Relaxed structures from a DFT study of Re on Hf's site beside a vacancy of S in free-standing monolayer 1T-HfS2

They can include metastable forms and reference structures, such as a clean host or a free molecule. Learned potentials proposed many of the starting structures, and made any amorphous part.

A slab (Hf35ReS71, charge +2, net moment 3 μB), relaxed in r2SCAN+rVV10:
107
Lattice="21.7999 0 0 -10.8999 18.8793 0 0 0 19" pbc="T T F"
S 3.791 4.251 7.936
S 18.013 4.255 7.922
S 0.004 4.116 8.018
S 1.85 7.348 8.045
S -1.848 7.351 8.042
S 10.905 16.662 8.004
S 5.448 1.044 8.124
S 16.352 1.045 8.102
S 14.501 4.204 8.143
S 5.494 7.35 8.123
S 16.307 7.355 8.12
S -3.659 10.496 8.119
S -0.001 10.5 8.08
S 3.658 10.492 8.111
S -5.469 13.634 8.148
S -1.825 13.642 8.131
S 1.821 13.64 8.122
S 5.471 13.631 8.129
S -7.295 16.768 8.126
S -3.642 16.78 8.14
S -0.003 16.784 8.146
S 3.639 16.779 8.12
S 7.3 16.765 8.104
S 1.645 0.98 8.177
S 20.163 0.981 8.164
S 9.082 1.053 8.167
S 12.713 1.054 8.156
S 7.297 4.2 8.156
S 10.898 4.204 8.18
S 9.099 7.345 8.191
S 12.7 7.348 8.19
S 7.293 10.484 8.156
S 10.902 10.485 8.195
S 14.509 10.489 8.165
S 9.102 13.623 8.157
S 12.704 13.625 8.166
Hf 2.058 3.274 9.192
Hf 19.744 3.274 9.18
Re 10.9 18.518 9.305
Hf 0 6.299 9.407
Hf -3.678 6.375 9.521
Hf 3.679 6.375 9.528
Hf -1.81 9.454 9.501
Hf 1.811 9.454 9.498
Hf 0 12.592 9.549
Hf 5.447 15.727 9.544
Hf -7.278 18.866 9.515
Hf 7.28 18.866 9.49
Hf 5.54 3.133 9.58
Hf 9.108 3.142 9.612
Hf 12.693 3.142 9.603
Hf 16.261 3.133 9.561
Hf 7.288 6.302 9.616
Hf 10.901 6.3 9.644
Hf 14.513 6.302 9.61
Hf 9.091 9.439 9.635
Hf 12.711 9.439 9.638
Hf 5.471 9.467 9.569
Hf 16.33 9.467 9.575
Hf -3.632 12.588 9.567
Hf 3.633 12.588 9.552
Hf 7.272 12.583 9.585
Hf 10.901 12.571 9.631
Hf 14.529 12.583 9.6
Hf -9.064 15.699 9.608
Hf -5.446 15.727 9.568
Hf -1.814 15.725 9.582
Hf 1.816 15.725 9.57
Hf 9.065 15.698 9.595
Hf -3.632 18.856 9.573
Hf 0.001 18.864 9.589
Hf 3.634 18.856 9.552
S 18.271 2.151 10.846
S -1.807 5.13 10.802
S 1.804 5.133 10.809
S 3.527 2.155 10.864
S 0.001 8.326 10.906
S -9.233 17.887 10.901
S 9.225 17.886 10.89
S 7.248 2.083 11.033
S 10.905 2.082 11.046
S 14.558 2.081 11.016
S 5.415 5.238 10.983
S 16.386 5.233 10.971
S -3.606 8.374 10.975
S 3.608 8.38 10.975
S 7.246 8.394 11.041
S 14.555 8.39 11.042
S -5.439 11.535 11.022
S -1.808 11.51 10.977
S 1.814 11.512 10.97
S 5.44 11.539 11.01
S -7.269 14.697 11.03
S -3.644 14.684 11.01
S 0.005 14.671 11.004
S 3.65 14.686 10.992
S 7.266 14.698 11.012
S 10.896 14.712 11.031
S -5.509 17.849 10.994
S -1.83 17.823 11.02
S 1.84 17.823 11.009
S 5.511 17.849 10.969
S 9.075 5.233 11.059
S 12.729 5.231 11.053
S 10.9 8.392 11.078
S 9.071 11.549 11.054
S 12.725 11.547 11.06

A slab (Hf35ReS71, charge +2, net moment 1 μB), relaxed in r2SCAN+rVV10:
107
Lattice="21.7999 0 0 -10.8999 18.8793 0 0 0 19" pbc="T T F"
S 3.781 4.248 7.939
S -0.004 4.116 8.034
S 18.022 4.247 7.953
S 1.846 7.344 8.048
S 10.899 16.652 7.985
S 5.443 1.047 8.114
S 16.366 1.045 8.127
S 7.293 4.198 8.146
S -1.848 7.343 8.052
S 5.488 7.347 8.116
S 16.313 7.347 8.122
S -3.657 10.49 8.104
S -0.001 10.495 8.071
S 3.656 10.49 8.102
S 7.29 10.484 8.144
S 14.51 10.486 8.147
S -5.472 13.636 8.122
S -1.824 13.641 8.106
S 1.824 13.641 8.106
S 5.471 13.635 8.122
S 9.097 13.626 8.145
S 12.7 13.629 8.145
S -7.301 16.776 8.109
S -3.643 16.784 8.117
S 0.001 16.787 8.127
S 3.646 16.785 8.12
S 7.302 16.779 8.116
S 1.63 0.972 8.193
S 20.183 0.977 8.227
S 9.083 1.054 8.151
S 12.722 1.054 8.154
S 10.902 4.201 8.171
S 14.512 4.197 8.153
S 9.098 7.341 8.177
S 12.705 7.342 8.179
S 10.9 10.483 8.175
Hf 2.052 3.27 9.202
Hf 19.749 3.277 9.223
Re 10.91 18.475 9.309
Hf 0.001 6.302 9.419
Hf -3.678 6.377 9.537
Hf 3.677 6.374 9.529
Hf -1.811 9.456 9.497
Hf 1.81 9.456 9.495
Hf -3.635 12.589 9.542
Hf -0.001 12.593 9.53
Hf 3.633 12.587 9.541
Hf -5.449 15.726 9.543
Hf 5.447 15.724 9.545
Hf -7.272 18.865 9.507
Hf 7.28 18.862 9.528
Hf 5.538 3.134 9.575
Hf 9.108 3.142 9.6
Hf 12.694 3.142 9.603
Hf 16.264 3.133 9.587
Hf 7.288 6.302 9.603
Hf 10.901 6.3 9.632
Hf 14.514 6.303 9.609
Hf 9.09 9.439 9.618
Hf 12.711 9.44 9.619
Hf 5.471 9.467 9.56
Hf 16.327 9.471 9.563
Hf 7.273 12.583 9.575
Hf 10.9 12.572 9.607
Hf 14.523 12.591 9.577
Hf -1.816 15.725 9.554
Hf 1.815 15.725 9.555
Hf 9.066 15.698 9.596
Hf 12.725 15.711 9.591
Hf -3.63 18.855 9.556
Hf 0.001 18.865 9.574
Hf 3.634 18.856 9.561
S -1.804 5.141 10.829
S 1.808 5.133 10.817
S 3.53 2.149 10.864
S 18.27 2.15 10.881
S 0.001 8.334 10.908
S -9.232 17.887 10.904
S 9.242 17.873 10.905
S 7.249 2.079 11.02
S 10.9 2.079 11.036
S 14.549 2.078 11.028
S 5.418 5.237 10.978
S 9.074 5.233 11.046
S 12.725 5.233 11.049
S 16.382 5.239 10.986
S -3.609 8.386 10.976
S 3.609 8.382 10.971
S 7.248 8.394 11.028
S 14.551 8.396 11.032
S -5.441 11.542 11.001
S -1.811 11.519 10.96
S 1.811 11.517 10.959
S 5.439 11.538 10.999
S 9.074 11.547 11.037
S 12.724 11.549 11.039
S -7.27 14.701 11.008
S -3.645 14.686 10.983
S 0 14.672 10.984
S 3.645 14.683 10.984
S 7.267 14.693 11.01
S 10.9 14.706 11.02
S -5.505 17.845 10.978
S -1.832 17.82 11
S 1.832 17.819 11.002
S 5.504 17.839 10.988
S 10.9 8.394 11.061

A slab (Hf35ReS71, net moment 1 μB), relaxed in r2SCAN+rVV10:
107
Lattice="21.7999 0 0 -10.8999 18.8793 0 0 0 19" pbc="T T F"
S 3.769 4.216 7.939
S 10.943 16.63 7.882
S -0.011 4.106 8.033
S 18.024 4.224 7.964
S 1.838 7.34 8.046
S 7.289 4.179 8.136
S -1.848 7.34 8.058
S 5.474 7.337 8.093
S 9.093 7.328 8.131
S 12.711 7.328 8.144
S 16.322 7.338 8.113
S -3.648 10.499 8.116
S -0.002 10.5 8.091
S 3.644 10.502 8.101
S 7.275 10.493 8.104
S 10.904 10.471 8.105
S 14.528 10.488 8.121
S -1.823 13.644 8.147
S 1.821 13.646 8.142
S 9.091 13.645 8.084
S 12.724 13.629 8.096
S -5.456 13.655 8.143
S 5.458 13.666 8.133
S -7.278 16.803 8.14
S 7.28 16.821 8.135
S 5.429 1.021 8.161
S 9.075 1.031 8.181
S 12.721 1.035 8.186
S 16.372 1.028 8.185
S 10.902 4.181 8.161
S 14.514 4.18 8.156
S -3.649 16.774 8.171
S 0 16.776 8.173
S 3.652 16.779 8.171
S 1.584 0.916 8.292
S 20.189 0.933 8.303
Hf 2.037 3.214 9.198
Hf 19.751 3.238 9.231
Hf 0.001 6.282 9.424
Hf 3.676 6.361 9.516
Hf 18.117 6.367 9.539
Hf -1.814 9.454 9.511
Hf 1.818 9.455 9.504
Hf 5.49 9.493 9.532
Hf 9.091 9.471 9.546
Hf 10.89 12.64 9.504
Hf 7.327 12.671 9.547
Hf 12.603 15.817 9.547
Hf 9.221 15.891 9.526
Re 10.811 18.33 9.512
Hf 5.526 3.11 9.571
Hf 9.102 3.131 9.593
Hf 12.695 3.13 9.602
Hf 16.269 3.103 9.598
Hf 7.284 6.304 9.568
Hf 10.899 6.31 9.592
Hf 14.512 6.302 9.591
Hf 12.704 9.47 9.564
Hf 16.31 9.489 9.554
Hf -3.654 12.597 9.576
Hf 0.004 12.6 9.567
Hf 3.662 12.602 9.566
Hf 14.483 12.649 9.568
Hf -5.511 15.731 9.612
Hf -1.832 15.727 9.605
Hf 1.839 15.73 9.601
Hf 5.524 15.737 9.618
Hf -3.663 18.84 9.598
Hf 3.677 18.841 9.603
Hf 7.389 18.842 9.614
Hf -7.362 18.857 9.576
Hf 0.006 18.854 9.606
S -1.803 5.128 10.829
S 1.805 5.114 10.807
S 3.538 2.174 10.898
S 18.264 2.176 10.924
S 0.004 8.323 10.912
S 7.25 2.094 11.037
S 10.895 2.091 11.049
S 5.424 5.244 10.96
S 9.073 5.243 11.018
S 12.714 5.243 11.029
S 16.371 5.248 10.983
S -3.614 8.377 10.974
S 3.618 8.371 10.955
S 7.262 8.398 10.984
S 10.893 8.401 11.006
S 14.534 8.399 11.004
S -5.455 11.528 11.001
S -1.812 11.506 10.982
S 1.82 11.505 10.976
S 5.462 11.53 10.982
S 9.094 11.546 10.976
S 12.699 11.545 10.987
S -7.302 14.687 11.012
S -3.649 14.674 11.027
S 0.003 14.665 11.024
S 3.652 14.672 11.022
S 7.317 14.696 10.997
S 10.898 14.662 10.998
S -9.204 17.825 11.017
S -5.51 17.845 11.037
S -1.833 17.822 11.043
S 1.826 17.82 11.044
S 5.494 17.837 11.049
S 14.54 2.091 11.054
S 9.139 17.82 11.118

A slab (Hf35ReS71, net moment 3 μB), relaxed in r2SCAN+rVV10:
107
Lattice="21.7999 0 0 -10.8999 18.8793 0 0 0 19" pbc="T T F"
S 10.898 16.688 7.919
S 3.745 4.222 8.024
S 18.056 4.223 8.021
S 0.002 4.133 8.07
S -1.837 7.337 8.128
S 1.838 7.337 8.129
S 7.288 16.794 8.148
S 1.659 0.949 8.211
S 20.145 0.949 8.209
S 5.44 1.041 8.181
S 9.082 1.044 8.207
S 12.719 1.043 8.206
S 16.361 1.04 8.178
S 7.283 4.191 8.193
S 10.9 4.192 8.207
S 14.518 4.191 8.192
S 5.465 7.336 8.176
S 9.089 7.334 8.205
S 12.712 7.335 8.204
S 16.335 7.336 8.175
S -3.645 10.492 8.173
S 0 10.492 8.155
S 3.646 10.491 8.172
S 7.274 10.486 8.182
S 10.9 10.475 8.178
S 14.527 10.487 8.182
S -5.461 13.646 8.182
S -1.822 13.636 8.187
S 1.822 13.636 8.186
S 5.461 13.645 8.181
S 9.084 13.63 8.153
S 12.715 13.632 8.155
S -7.288 16.796 8.151
S -3.647 16.774 8.189
S 0 16.775 8.198
S 3.647 16.774 8.187
Hf 2.004 3.2 9.273
Hf 19.798 3.2 9.269
Hf 0.001 6.274 9.517
Re 10.904 18.516 9.482
Hf 5.51 3.106 9.621
Hf 9.098 3.133 9.636
Hf 12.703 3.132 9.635
Hf 16.291 3.106 9.618
Hf -3.661 6.346 9.604
Hf 3.662 6.346 9.605
Hf 7.278 6.296 9.639
Hf 14.523 6.296 9.639
Hf -1.815 9.447 9.576
Hf 1.815 9.448 9.577
Hf 5.481 9.477 9.612
Hf 9.089 9.46 9.629
Hf 12.713 9.46 9.629
Hf 16.319 9.478 9.611
Hf -3.653 12.598 9.621
Hf 0 12.597 9.617
Hf 3.653 12.598 9.62
Hf 7.307 12.645 9.617
Hf 10.901 12.62 9.576
Hf 14.492 12.648 9.618
Hf -5.509 15.742 9.629
Hf -1.833 15.732 9.631
Hf 1.833 15.732 9.631
Hf 5.507 15.743 9.627
Hf 9.189 15.821 9.562
Hf 12.607 15.828 9.564
Hf -3.667 18.85 9.613
Hf 3.669 18.85 9.612
Hf -7.366 18.865 9.591
Hf 0.001 18.86 9.632
Hf 7.37 18.864 9.585
Hf 10.901 6.305 9.652
S 3.532 2.152 10.947
S 18.27 2.15 10.942
S -1.795 5.109 10.896
S 1.795 5.111 10.898
S 5.427 5.232 11.034
S 16.374 5.231 11.032
S 0 8.331 10.989
S -3.615 8.372 11.035
S 3.615 8.372 11.036
S -1.816 11.515 11.036
S 1.817 11.515 11.035
S 9.095 11.553 11.049
S 12.704 11.553 11.049
S -7.313 14.714 11.04
S 7.313 14.714 11.038
S 10.899 14.698 11.035
S -5.503 17.847 11.047
S 5.506 17.847 11.043
S -9.169 17.873 11.035
S 9.174 17.871 11.032
S 7.251 2.084 11.074
S 10.901 2.087 11.081
S 14.551 2.084 11.073
S 9.079 5.235 11.078
S 12.723 5.235 11.077
S 7.262 8.395 11.063
S 10.901 8.398 11.074
S 14.539 8.394 11.063
S -5.457 11.537 11.051
S 5.457 11.538 11.05
S -3.654 14.686 11.055
S 0.001 14.676 11.059
S 3.655 14.685 11.054
S -1.832 17.826 11.064
S 1.834 17.826 11.063

A slab (Hf35ReS71, net moment 3 μB), relaxed in r2SCAN+rVV10:
107
Lattice="21.7999 0 0 -10.8999 18.8793 0 0 0 19" pbc="T T F"
S 1.768 1.007 7.983
S 20.035 1.009 7.986
S 0 4.221 8.024
S 10.901 16.847 8.017
S 5.443 1.056 8.089
S 9.081 1.051 8.126
S 12.72 1.051 8.126
S 16.357 1.056 8.09
S 3.624 4.175 8.052
S 7.256 4.196 8.129
S 10.9 4.198 8.139
S 14.544 4.197 8.129
S 18.175 4.177 8.051
S -1.823 7.338 8.128
S 1.822 7.338 8.128
S 5.436 7.327 8.143
S 9.08 7.34 8.15
S 16.364 7.327 8.144
S -3.634 10.484 8.149
S 0 10.482 8.146
S 3.634 10.484 8.149
S 7.264 10.488 8.147
S 10.9 10.486 8.138
S 14.536 10.488 8.147
S -5.454 13.635 8.135
S -1.818 13.629 8.144
S 1.819 13.629 8.144
S 5.454 13.635 8.135
S 9.084 13.637 8.101
S 12.717 13.636 8.102
S -7.266 16.787 8.068
S -3.639 16.775 8.12
S 0 16.777 8.132
S 3.64 16.775 8.12
S 7.267 16.788 8.068
S 12.72 7.34 8.15
Re 0.002 0.198 9.447
Hf 1.817 3.097 9.353
Hf 19.978 3.102 9.353
Hf 3.554 0.007 9.48
Hf 18.247 0.008 9.48
Hf 5.437 3.121 9.541
Hf 16.36 3.121 9.542
Hf 0.001 6.265 9.538
Hf 10.9 12.612 9.544
Hf 9.146 15.808 9.454
Hf 12.655 15.808 9.454
Hf -3.662 18.871 9.54
Hf 3.662 18.871 9.539
Hf 9.079 3.14 9.564
Hf 12.72 3.14 9.563
Hf -3.62 6.285 9.573
Hf 3.62 6.282 9.572
Hf 7.259 6.286 9.578
Hf 10.9 6.295 9.584
Hf 14.541 6.286 9.579
Hf -1.813 9.433 9.579
Hf 1.814 9.433 9.58
Hf 5.456 9.445 9.579
Hf 9.082 9.449 9.58
Hf 12.717 9.448 9.58
Hf 16.344 9.446 9.579
Hf -7.283 12.621 9.575
Hf -3.642 12.592 9.581
Hf 0 12.589 9.585
Hf 3.643 12.592 9.58
Hf 7.283 12.622 9.575
Hf -5.481 15.747 9.562
Hf -1.826 15.737 9.57
Hf 1.826 15.737 9.57
Hf 5.482 15.747 9.562
Hf 0 18.875 9.559
S 3.527 2.105 10.92
S 18.272 2.106 10.921
S -1.783 5.114 10.93
S 1.782 5.113 10.929
S 10.9 14.745 10.942
S -9.226 17.971 10.87
S 9.228 17.971 10.869
S 7.234 2.09 10.987
S 10.9 2.096 11
S 14.566 2.09 10.987
S 5.425 5.214 10.991
S 9.076 5.233 11.01
S 12.724 5.233 11.01
S 16.375 5.215 10.991
S 0 8.35 10.999
S -3.623 8.358 11.01
S 3.624 8.357 11.01
S 7.263 8.385 11.015
S 10.9 8.393 11.017
S 14.537 8.386 11.015
S -5.461 11.541 11.011
S -1.82 11.53 11.014
S 1.821 11.53 11.014
S 5.461 11.541 11.011
S 9.095 11.559 11.002
S 12.705 11.559 11.002
S -7.322 14.738 10.964
S -3.653 14.698 11.001
S 0 14.691 11.007
S 3.654 14.698 11.001
S 7.323 14.738 10.964
S -1.833 17.84 10.99
S 1.833 17.84 10.99
S -5.51 17.861 10.955
S 5.511 17.862 10.955

A slab (Hf35ReS71, charge +1, net moment 2 μB), relaxed in r2SCAN+rVV10:
107
Lattice="21.7999 0 0 -10.8999 18.8793 0 0 0 19" pbc="T T F"
S 3.77 4.23 7.934
S 18.018 4.234 7.995
S 10.946 16.653 7.961
S 5.436 1.028 8.131
S -0.027 4.108 8.051
S 7.29 4.188 8.139
S -1.853 7.338 8.076
S 1.835 7.342 8.056
S 5.477 7.342 8.108
S 16.317 7.34 8.14
S -3.652 10.488 8.126
S -0.001 10.496 8.095
S 3.649 10.5 8.111
S 7.282 10.493 8.133
S 14.521 10.481 8.149
S -5.46 13.636 8.143
S -1.819 13.64 8.137
S 1.826 13.643 8.138
S 9.103 13.639 8.129
S 12.723 13.624 8.129
S 5.467 13.66 8.139
S -7.287 16.771 8.123
S -3.642 16.774 8.148
S 7.291 16.825 8.15
S 1.602 0.931 8.235
S 9.078 1.04 8.171
S 12.72 1.047 8.186
S 16.368 1.042 8.192
S 10.902 4.192 8.176
S 14.513 4.189 8.18
S 9.096 7.336 8.159
S 12.709 7.335 8.178
S 10.907 10.477 8.15
S 0.001 16.78 8.161
S 3.652 16.784 8.166
S 20.17 0.962 8.308
Hf 2.038 3.229 9.186
Hf 19.742 3.264 9.271
Hf 0.005 6.291 9.437
Hf 3.674 6.365 9.525
Hf -1.807 9.454 9.52
Hf 1.82 9.455 9.512
Re 10.823 18.415 9.455
Hf -7.333 18.862 9.515
Hf 5.526 3.121 9.564
Hf 9.099 3.137 9.599
Hf 12.688 3.138 9.622
Hf 16.258 3.124 9.632
Hf 7.28 6.305 9.584
Hf 10.893 6.306 9.622
Hf 14.506 6.303 9.623
Hf -3.68 6.373 9.566
Hf 5.484 9.489 9.551
Hf 9.082 9.459 9.584
Hf 12.702 9.452 9.611
Hf 16.324 9.471 9.577
Hf -3.636 12.591 9.568
Hf 0.009 12.595 9.561
Hf 3.657 12.595 9.57
Hf 10.885 12.604 9.562
Hf 14.517 12.594 9.585
Hf 7.314 12.657 9.572
Hf -5.464 15.731 9.579
Hf -1.816 15.724 9.59
Hf 1.834 15.726 9.59
Hf 5.501 15.727 9.607
Hf 12.702 15.712 9.579
Hf 9.185 15.848 9.563
Hf -3.653 18.848 9.581
Hf 3.643 18.847 9.599
Hf -0.003 18.859 9.6
Hf 7.302 18.858 9.631
S 1.809 5.11 10.811
S 3.529 2.152 10.871
S 18.253 2.177 10.948
S -1.802 5.145 10.861
S 0.006 8.328 10.924
S 7.24 2.086 11.027
S 5.419 5.234 10.967
S 9.065 5.237 11.036
S 16.37 5.252 11.015
S -3.61 8.387 10.997
S 3.615 8.371 10.968
S 7.254 8.394 11.01
S 10.889 8.398 11.043
S 14.541 8.399 11.037
S -5.444 11.535 11.016
S -1.809 11.513 10.984
S 1.819 11.51 10.98
S 5.455 11.533 10.998
S 9.089 11.549 11.017
S 12.713 11.547 11.023
S -7.279 14.687 11.017
S -3.646 14.679 11.013
S 0.001 14.668 11.016
S 3.649 14.677 11.018
S 7.3 14.699 11.01
S 10.913 14.689 11.022
S -9.231 17.849 10.961
S -5.517 17.844 11
S -1.838 17.821 11.029
S 1.821 17.818 11.038
S 10.886 2.084 11.053
S 14.529 2.084 11.066
S 12.71 5.24 11.057
S 5.48 17.837 11.054
S 9.147 17.838 11.053

A slab (Hf35ReS71, charge +1, net moment 4 μB), relaxed in r2SCAN+rVV10:
107
Lattice="21.7999 0 0 -10.8999 18.8793 0 0 0 19" pbc="T T F"
S 0 4.137 8.014
S 3.749 4.235 7.962
S 18.052 4.235 7.961
S 10.9 16.709 7.965
S 1.698 0.99 8.067
S 20.102 0.992 8.065
S 5.449 1.051 8.093
S 9.084 1.052 8.131
S 12.715 1.052 8.13
S 16.35 1.051 8.091
S 7.285 4.199 8.134
S 14.515 4.199 8.133
S -1.839 7.337 8.074
S 1.839 7.337 8.074
S 5.469 7.337 8.127
S 16.331 7.337 8.127
S -3.648 10.483 8.117
S 0 10.486 8.094
S 3.648 10.483 8.116
S 7.278 10.479 8.139
S 10.9 10.474 8.15
S 14.522 10.479 8.14
S -5.461 13.63 8.118
S -1.821 13.63 8.116
S 1.82 13.63 8.115
S 5.461 13.629 8.116
S 9.086 13.613 8.106
S 12.714 13.613 8.107
S -7.279 16.781 8.068
S -3.64 16.773 8.106
S -0.001 16.776 8.119
S 3.639 16.773 8.104
S 7.279 16.781 8.066
S 10.9 4.2 8.15
S 9.091 7.338 8.163
S 12.709 7.338 8.163
Hf 2.008 3.216 9.209
Hf 19.791 3.216 9.21
Re 10.9 18.699 9.353
Hf 0.001 6.276 9.459
Hf -1.811 9.443 9.522
Hf 1.811 9.444 9.521
Hf 0 12.59 9.548
Hf -5.47 15.732 9.541
Hf 5.47 15.733 9.539
Hf 9.117 15.757 9.491
Hf 12.684 15.757 9.493
Hf -7.32 18.871 9.482
Hf -3.648 18.853 9.531
Hf 3.648 18.853 9.53
Hf 7.322 18.871 9.478
Hf 5.517 3.118 9.557
Hf 9.101 3.136 9.577
Hf 12.699 3.136 9.576
Hf 16.283 3.118 9.555
Hf -3.659 6.347 9.55
Hf 3.66 6.347 9.551
Hf 7.279 6.295 9.595
Hf 10.9 6.298 9.61
Hf 14.522 6.294 9.594
Hf 9.087 9.444 9.597
Hf 12.713 9.443 9.598
Hf 5.47 9.463 9.565
Hf 16.33 9.463 9.565
Hf -3.639 12.588 9.553
Hf 3.64 12.589 9.551
Hf 7.283 12.607 9.566
Hf 10.9 12.589 9.561
Hf 14.517 12.607 9.566
Hf -1.822 15.726 9.553
Hf 1.821 15.726 9.552
Hf 0 18.862 9.555
S -1.798 5.113 10.841
S 1.798 5.112 10.842
S 3.531 2.134 10.865
S 18.268 2.133 10.863
S 0 8.331 10.934
S -9.201 17.902 10.891
S 5.507 17.85 10.95
S 9.2 17.902 10.89
S 7.249 2.076 11.001
S 10.9 2.079 11.014
S 14.551 2.075 11
S 5.424 5.223 10.979
S 9.077 5.227 11.029
S 12.723 5.227 11.028
S 16.376 5.223 10.978
S -3.613 8.372 10.986
S 3.613 8.372 10.986
S 7.256 8.39 11.022
S 10.9 8.392 11.039
S 14.544 8.39 11.021
S -5.449 11.539 10.999
S -1.814 11.518 10.975
S 1.815 11.518 10.974
S 5.449 11.539 10.998
S 9.086 11.553 11.012
S 12.713 11.553 11.012
S -7.298 14.716 10.967
S -3.65 14.689 10.982
S 0 14.677 10.986
S 3.65 14.689 10.98
S 7.298 14.716 10.966
S 10.899 14.724 10.96
S -5.507 17.85 10.952
S -1.833 17.825 10.984
S 1.833 17.825 10.984

A slab (Hf35ReS71, charge +2, net moment 1 μB), relaxed in HSE06:
107
Lattice="21.8967 0 0 -10.9484 18.9631 0 0 0 19" pbc="T T F"
S 3.806 4.272 7.937
S -0.006 4.131 8.047
S 18.093 4.271 7.961
S 10.945 16.737 8.007
S 16.438 1.05 8.14
S 5.468 1.051 8.119
S 7.329 4.219 8.149
S -1.857 7.375 8.063
S 1.852 7.376 8.056
S 5.514 7.381 8.121
S 16.383 7.381 8.133
S -3.674 10.536 8.116
S -0.002 10.541 8.082
S 3.67 10.536 8.11
S -5.496 13.696 8.132
S -1.833 13.701 8.117
S 1.83 13.702 8.117
S 5.493 13.697 8.132
S -7.335 16.849 8.12
S -3.66 16.857 8.125
S 0.001 16.86 8.137
S 3.661 16.859 8.131
S 7.333 16.854 8.129
S 1.636 0.978 8.204
S 20.272 0.984 8.244
S 9.124 1.058 8.158
S 12.779 1.059 8.164
S 10.952 4.221 8.179
S 14.574 4.218 8.163
S 9.139 7.375 8.184
S 12.762 7.375 8.189
S 7.322 10.531 8.151
S 10.949 10.53 8.184
S 14.574 10.533 8.157
S 9.137 13.688 8.156
S 12.756 13.691 8.157
Hf 2.071 3.29 9.195
Hf 19.827 3.296 9.225
Re 10.958 18.571 9.316
Hf 0 6.328 9.425
Hf -3.698 6.408 9.543
Hf 3.696 6.404 9.528
Hf -1.82 9.497 9.504
Hf 1.817 9.497 9.5
Hf -3.651 12.645 9.549
Hf -0.001 12.648 9.538
Hf 3.647 12.643 9.546
Hf -5.473 15.796 9.549
Hf 7.314 18.945 9.539
Hf -7.306 18.951 9.509
Hf 5.567 3.149 9.572
Hf 16.332 3.148 9.591
Hf 9.15 3.156 9.601
Hf 12.749 3.156 9.608
Hf 7.322 6.331 9.606
Hf 10.949 6.329 9.636
Hf 14.576 6.331 9.619
Hf 5.494 9.509 9.563
Hf 9.131 9.481 9.622
Hf 12.766 9.482 9.626
Hf 16.4 9.513 9.572
Hf 7.303 12.636 9.578
Hf 10.948 12.627 9.615
Hf 14.589 12.644 9.582
Hf -1.824 15.795 9.56
Hf 1.822 15.795 9.563
Hf 5.468 15.794 9.553
Hf 9.101 15.764 9.604
Hf 12.785 15.775 9.601
Hf -3.646 18.94 9.558
Hf 0.001 18.948 9.58
Hf 3.65 18.94 9.568
S -1.816 5.163 10.83
S 1.821 5.153 10.812
S 3.549 2.165 10.857
S 18.347 2.164 10.882
S 0.001 8.369 10.91
S 9.285 17.947 10.904
S -9.276 17.965 10.898
S 7.282 2.09 11.018
S 10.946 2.089 11.037
S 14.611 2.088 11.031
S 5.442 5.26 10.974
S 9.114 5.256 11.046
S 16.453 5.263 10.99
S -3.626 8.425 10.98
S 3.626 8.419 10.97
S 7.279 8.431 11.028
S 14.615 8.434 11.036
S -5.466 11.594 11.004
S -1.82 11.569 10.963
S 1.819 11.567 10.961
S 5.463 11.589 10.999
S 9.113 11.598 11.038
S 12.781 11.601 11.041
S -0.001 14.737 10.987
S 3.66 14.747 10.987
S -7.3 14.764 11.011
S -3.662 14.751 10.986
S 7.296 14.754 11.013
S 10.948 14.771 11.023
S -5.53 17.926 10.978
S -1.841 17.9 11.001
S 1.839 17.898 11.005
S 5.527 17.918 10.992
S 12.779 5.256 11.052
S 10.947 8.431 11.063
